Relaxed structures from a DFT study of the reaction Cl* + H* → HCl(g) (recombinative desorption; both atoms leave one Ge atom) with both atoms from the first of two neighbouring top atoms that aren't dimerised (GeH-Cl and SnH-H) on otherwise H-covered Ge(001)-2×1

They can include metastable forms and reference structures, such as a clean host or a free molecule. Learned potentials proposed many of the starting structures, and made any amorphous part.

A slab (ClGe111H49Sn), relaxed in r2SCAN+rVV10 with the first 64 atoms held:
162
Lattice="16.001 0 0 0 16.001 0 0 0 25" pbc="T T F"
H 2 0.829 6
H 6 0.829 6
H 10.001 0.829 6
H 14.001 0.829 6
H 2 3.171 6
H 6 3.171 6
H 10.001 3.171 6
H 14.001 3.171 6
H 2 4.829 6
H 6 4.829 6
H 10.001 4.829 6
H 14.001 4.829 6
H 2 7.171 6
H 6 7.171 6
H 10.001 7.171 6
H 14.001 7.171 6
H 2 8.83 6
H 6 8.83 6
H 10.001 8.83 6
H 14.001 8.83 6
H 2 11.172 6
H 6 11.172 6
H 10.001 11.172 6
H 14.001 11.172 6
H 2 12.83 6
H 6 12.83 6
H 10.001 12.83 6
H 14.001 12.83 6
H 2 15.172 6
H 6 15.172 6
H 10.001 15.172 6
H 14.001 15.172 6
Ge 2 2 7
Ge 6 2 7
Ge 10.001 2 7
Ge 14.001 2 7
Ge 2 6 7
Ge 6 6 7
Ge 10.001 6 7
Ge 14.001 6 7
Ge 2 10.001 7
Ge 6 10.001 7
Ge 10.001 10.001 7
Ge 14.001 10.001 7
Ge 2 14.001 7
Ge 6 14.001 7
Ge 10.001 14.001 7
Ge 14.001 14.001 7
Ge 0 2 8.414
Ge 4 2 8.414
Ge 8.001 2 8.414
Ge 12.001 2 8.414
Ge 0 6 8.414
Ge 4 6 8.414
Ge 8.001 6 8.414
Ge 12.001 6 8.414
Ge 0 10.001 8.414
Ge 4 10.001 8.414
Ge 8.001 10.001 8.414
Ge 12.001 10.001 8.414
Ge 0 14.001 8.414
Ge 4 14.001 8.414
Ge 8.001 14.001 8.414
Ge 12.001 14.001 8.414
Ge 4.031 0 9.822
Ge 7.964 0 9.82
Ge 12.033 0 9.822
Ge 15.969 0 9.822
Ge 4.022 3.995 9.811
Ge 7.984 4.005 9.831
Ge 12.019 4.004 9.832
Ge 15.977 3.995 9.811
Ge 4.029 8 9.822
Ge 7.968 8.001 9.828
Ge 12.039 8 9.827
Ge 15.966 8.001 9.825
Ge 4.022 12.006 9.811
Ge 7.984 11.997 9.831
Ge 12.02 11.996 9.832
Ge 15.977 12.007 9.811
Ge 1.999 0 11.148
Ge 9.996 0 11.141
Ge 1.999 3.998 11.146
Ge 1.998 8 11.149
Ge 1.999 12.003 11.146
Ge 10.001 4.04 11.202
Ge 10.005 8.001 11.155
Ge 10.001 11.962 11.202
Ge 5.999 0 11.321
Ge 14.002 0 11.321
Ge 5.99 3.978 11.288
Ge 14.013 3.981 11.292
Ge 5.997 8.001 11.322
Ge 14.001 8 11.334
Ge 5.991 12.023 11.288
Ge 14.013 12.019 11.292
Ge 1.998 2 12.51
Ge 9.997 2 12.511
Ge 1.998 5.997 12.508
Ge 1.999 10.003 12.508
Ge 1.998 14.001 12.51
Ge 9.996 14.001 12.511
Ge 10.012 6.063 12.595
Ge 10.012 9.939 12.595
Ge 5.984 5.96 12.74
Ge 5.984 10.041 12.74
Ge 5.996 2 12.779
Ge 14.002 1.999 12.78
Ge 14.015 5.957 12.753
Ge 14.015 10.043 12.752
Ge 5.995 14.001 12.78
Ge 14.001 14.001 12.78
Ge 0.118 2.001 14.072
Ge 3.879 2 14.07
Ge 8.115 1.998 14.07
Ge 11.879 1.98 14.066
Ge 11.942 5.934 14.093
Ge 0.116 5.996 14.065
Ge 3.886 5.993 14.056
Ge 8.068 5.955 14.076
Ge 0.116 10.005 14.064
Ge 3.886 10.008 14.057
Ge 8.068 10.046 14.076
Ge 11.942 10.067 14.094
Ge 0.117 14 14.072
Ge 3.879 14 14.071
Ge 8.115 14.004 14.07
Ge 11.879 14.02 14.066
Ge 0.752 0 15.331
Ge 3.247 0 15.33
Ge 8.748 0 15.336
Ge 11.242 0 15.335
Ge 0.754 4.002 15.332
Ge 3.249 4.002 15.329
Ge 11.248 3.957 15.341
Ge 0.764 8 15.315
Ge 3.256 8 15.305
Ge 7.668 8.001 15.35
Ge 0.754 11.999 15.331
Ge 3.249 11.998 15.33
Ge 11.247 12.043 15.342
Ge 8.751 3.982 15.357
Ge 8.75 12.02 15.357
Sn 12.252 8 15.648
H 6.16 8.001 15.675
H 13.923 7.999 16.066
H 3.784 8 16.749
H 0.216 -0.001 16.773
H 3.784 0.001 16.772
H 8.209 0 16.776
H 11.784 0 16.775
H 0.217 4.001 16.773
H 3.79 4.006 16.768
H 8.211 3.98 16.795
H 11.783 3.959 16.783
H 0.266 8 16.769
H 0.216 11.998 16.772
H 3.789 11.997 16.77
H 8.21 12.022 16.794
H 11.782 12.042 16.783
H 11.363 7.999 17.102
Cl 8.558 8 17.344

A slab (Ge111H48Sn), relaxed in r2SCAN+rVV10 with the first 64 atoms held:
160
Lattice="16.001 0 0 0 16.001 0 0 0 25" pbc="T T F"
H 2 0.829 6
H 6 0.829 6
H 10.001 0.829 6
H 14.001 0.829 6
H 2 3.171 6
H 6 3.171 6
H 10.001 3.171 6
H 14.001 3.171 6
H 2 4.829 6
H 6 4.829 6
H 10.001 4.829 6
H 14.001 4.829 6
H 2 7.171 6
H 6 7.171 6
H 10.001 7.171 6
H 14.001 7.171 6
H 2 8.83 6
H 6 8.83 6
H 10.001 8.83 6
H 14.001 8.83 6
H 2 11.172 6
H 6 11.172 6
H 10.001 11.172 6
H 14.001 11.172 6
H 2 12.83 6
H 6 12.83 6
H 10.001 12.83 6
H 14.001 12.83 6
H 2 15.172 6
H 6 15.172 6
H 10.001 15.172 6
H 14.001 15.172 6
Ge 2 2 7
Ge 6 2 7
Ge 10.001 2 7
Ge 14.001 2 7
Ge 2 6 7
Ge 6 6 7
Ge 10.001 6 7
Ge 14.001 6 7
Ge 2 10.001 7
Ge 6 10.001 7
Ge 10.001 10.001 7
Ge 14.001 10.001 7
Ge 2 14.001 7
Ge 6 14.001 7
Ge 10.001 14.001 7
Ge 14.001 14.001 7
Ge 0 2 8.414
Ge 4 2 8.414
Ge 8.001 2 8.414
Ge 12.001 2 8.414
Ge 0 6 8.414
Ge 4 6 8.414
Ge 8.001 6 8.414
Ge 12.001 6 8.414
Ge 0 10.001 8.414
Ge 4 10.001 8.414
Ge 8.001 10.001 8.414
Ge 12.001 10.001 8.414
Ge 0 14.001 8.414
Ge 4 14.001 8.414
Ge 8.001 14.001 8.414
Ge 12.001 14.001 8.414
Ge 4.03 0 9.821
Ge 7.962 0 9.818
Ge 12.03 0 9.822
Ge 15.969 0 9.823
Ge 4.034 3.999 9.82
Ge 7.971 4.002 9.825
Ge 12.02 4.003 9.829
Ge 15.977 3.998 9.816
Ge 4.038 8 9.821
Ge 7.969 8.001 9.828
Ge 12.034 8 9.819
Ge 15.974 8.001 9.824
Ge 4.034 12.001 9.82
Ge 7.971 11.999 9.825
Ge 12.02 11.998 9.829
Ge 15.976 12.004 9.816
Ge 1.999 0 11.148
Ge 9.993 0 11.14
Ge 2.003 3.998 11.147
Ge 2.006 8 11.148
Ge 2.003 12.002 11.147
Ge 9.992 4.02 11.175
Ge 10.011 8.001 11.152
Ge 9.992 11.982 11.175
Ge 5.996 0 11.317
Ge 13.999 0 11.32
Ge 6 4 11.317
Ge 14.006 3.983 11.302
Ge 6 8.001 11.328
Ge 13.999 8 11.319
Ge 6 12.001 11.317
Ge 14.006 12.018 11.302
Ge 1.999 1.999 12.511
Ge 9.988 1.997 12.507
Ge 2.009 5.999 12.509
Ge 2.009 10.002 12.508
Ge 1.999 14.001 12.512
Ge 9.988 14.004 12.507
Ge 9.978 6.033 12.553
Ge 9.978 9.97 12.552
Ge 5.998 1.999 12.776
Ge 13.999 1.997 12.785
Ge 6.021 5.992 12.782
Ge 14.03 5.979 12.755
Ge 6.02 10.009 12.782
Ge 14.029 10.022 12.756
Ge 5.998 14.002 12.776
Ge 13.998 14.004 12.785
Ge 11.914 5.873 14.04
Ge 11.913 10.128 14.041
Ge 0.118 1.999 14.072
Ge 3.883 1.999 14.068
Ge 8.11 2.005 14.071
Ge 11.871 1.975 14.062
Ge 0.129 5.994 14.068
Ge 3.895 5.997 14.062
Ge 8.104 6.098 14.128
Ge 8.104 9.904 14.128
Ge 0.129 10.007 14.068
Ge 3.894 10.003 14.062
Ge 0.118 14.002 14.072
Ge 3.883 14.001 14.069
Ge 8.11 13.997 14.07
Ge 11.871 14.026 14.062
Ge 0.754 0 15.333
Ge 3.249 0 15.33
Ge 8.737 0 15.332
Ge 11.231 0 15.334
Ge 11.213 3.938 15.338
Ge 0.759 3.997 15.333
Ge 3.254 4.002 15.329
Ge 8.716 4.026 15.313
Ge 0.758 8 15.323
Ge 3.258 8 15.321
Ge 0.759 12.004 15.333
Ge 3.254 11.999 15.329
Ge 8.716 11.976 15.313
Ge 11.212 12.063 15.339
Sn 11.621 8 15.503
Ge 8.08 8.001 15.765
H 9.804 7.998 16.036
H 0.217 -0.001 16.775
H 3.784 0.001 16.772
H 8.206 0 16.775
H 11.781 0.001 16.771
H 0.22 4.004 16.774
H 3.789 4.001 16.771
H 8.216 3.984 16.769
H 11.777 3.975 16.769
H 0.218 8 16.765
H 3.785 8.001 16.767
H 0.22 11.996 16.774
H 3.789 12.001 16.772
H 8.215 12.017 16.769
H 11.777 12.029 16.769
H 12.237 8.001 17.113
